Cu7Sb (Fm-3m)

This crystal was derived from Cu7Sn (Fm-3m; itself a constructed crystal) by replacing Sn by Sb.

Method
The geometry is from r2SCAN (VASP, 500 eV cutoff) under symmetry constraints. Single-point runs followed with the hybrid HSE06 (VASP). Values from the machine-learned potential SevenNet-0 and r2SCAN-L (VASP) follow a separate relaxation.

Computing times, on virtual CPUs of a shared Intel Xeon server
Method | k-points | One run
r2SCAN (VASP) | 9×9×9 | not given
r2SCAN (GPAW) | 9×9×9 | 2.2 min on 4 CPUs
r2SCAN-L (VASP) | 9×9×9 | not given
HSE06 (VASP) | 8×8×8 | not given
SevenNet-0 | n/a | under 1 s on 1 CPU
One run is the wall time to compute the 8-atom cell from scratch, at fixed geometry with those k-points, plus any analysis of its bands, orbitals and charges, which differs between methods. HSE06 (VASP) takes its exact exchange from every second k-point along each axis.

r2SCAN: This metal's shear constants change too much with the k-mesh or smearing to give. HSE06 tends to make a metal's bands too wide and its moments too large, so a GGA is often nearer to measurement. r2SCAN-L is an orbital-free form of r2SCAN, which takes the density's Laplacian in place of the kinetic energy density. The density of states is a broadened average over interpolated bands, and can be 20% or more from the value at the Fermi level itself.

Structure
The crystal is cubic (Fm-3m). Its primitive cell in fractional coordinates:
a, b, c = 5.261, 5.261, 5.261 Å; α, β, γ = 60°, 60°, 60°
Cu 0 0 0
Cu 0.5 0 0
Cu 0.5 0 0.5
Cu 0 0.5 0.5
Cu 0 0.5 0
Cu 0.5 0.5 0
Cu 0 0 0.5
Sb 0.5 0.5 0.5

Properties
Formation energy (eV/atom): r2SCAN gives 0.099, SevenNet-0 gives 0.086, r2SCAN-L gives 0.111
Volume per atom (Å³): r2SCAN gives 12.87, SevenNet-0 gives 13.28, r2SCAN-L gives 13.13
Bulk modulus (GPa): r2SCAN gives 137, SevenNet-0 gives 122
Density of states at E_F (states/eV per atom): r2SCAN gives 0.32, HSE06 gives 0.25, r2SCAN-L gives 0.34

It has no band gap in r2SCAN, and the states at the Fermi level are mainly Cu d and Cu p. It has none in HSE06 either. The tight-binding model GFN1-xTB disagrees on the volume per atom, giving 14.35 Å³.

Stability
At 0 K, SevenNet-0 finds no imaginary vibration in a supercell of 64 atoms. In r2SCAN it is unstable against its elements.